Relaxed structures: I4/mcm Fe2B(101) on Pna21 MgSiN2(100)

2 cells of Fe2B(101) on 1 of MgSiN2(100), with [010] along [001]; the film is strained by −2.1% and −2.5% in the plane and +2.5% along its normal. The learned potential PET-MAD placed the film on the substrate, for up to three pairs of terminations. DFT then relaxed up to 6 Å on each side of the interface, with the rest of the substrate held and the rest of the film rigid, and the same atoms of each slab alone.

The strained slab of I4/mcm Fe2B(101) alone (14 B and 28 Fe atoms), relaxed in r2SCAN+rVV10:
42
Lattice="4.9739 0 0 0 6.4453 0 0 0 24" pbc="T T F"
Fe 1.012 1.973 6.817
Fe 3.499 5.195 6.817
B 0.169 0.058 7.185
B 2.656 3.28 7.185
Fe 3.502 1.306 7.262
Fe 1.015 4.529 7.262
Fe 1.859 0.015 8.394
Fe 4.346 3.237 8.394
B 0.138 1.266 8.686
B 2.625 4.489 8.686
Fe 1.796 2.571 8.99
Fe 4.283 5.794 8.99
Fe 3.476 1.341 10.077
Fe 0.989 4.564 10.077
B 0.16 2.644 10.375
B 2.647 5.867 10.375
Fe 0.982 0.696 10.614
Fe 3.469 3.919 10.614
Fe 1.821 2.653 11.745
Fe 4.308 5.876 11.745
B 2.644 0.72 12
B 0.157 3.942 12
Fe 4.3 2.015 12.276
Fe 1.813 5.237 12.276
Fe 0.988 0.742 13.389
Fe 3.475 3.965 13.389
B 2.644 2.037 13.665
B 0.157 5.26 13.665
Fe 3.475 0.11 13.942
Fe 0.988 3.332 13.942
Fe 4.3 2.06 15.054
Fe 1.813 5.282 15.054
B 0.157 0.132 15.331
B 2.644 3.355 15.331
Fe 1.813 1.427 15.607
Fe 4.3 4.65 15.607
Fe 3.475 0.155 16.72
Fe 0.988 3.377 16.72
B 0.157 1.45 16.996
B 2.644 4.673 16.996
Fe 3.475 2.745 17.273
Fe 0.988 5.968 17.273
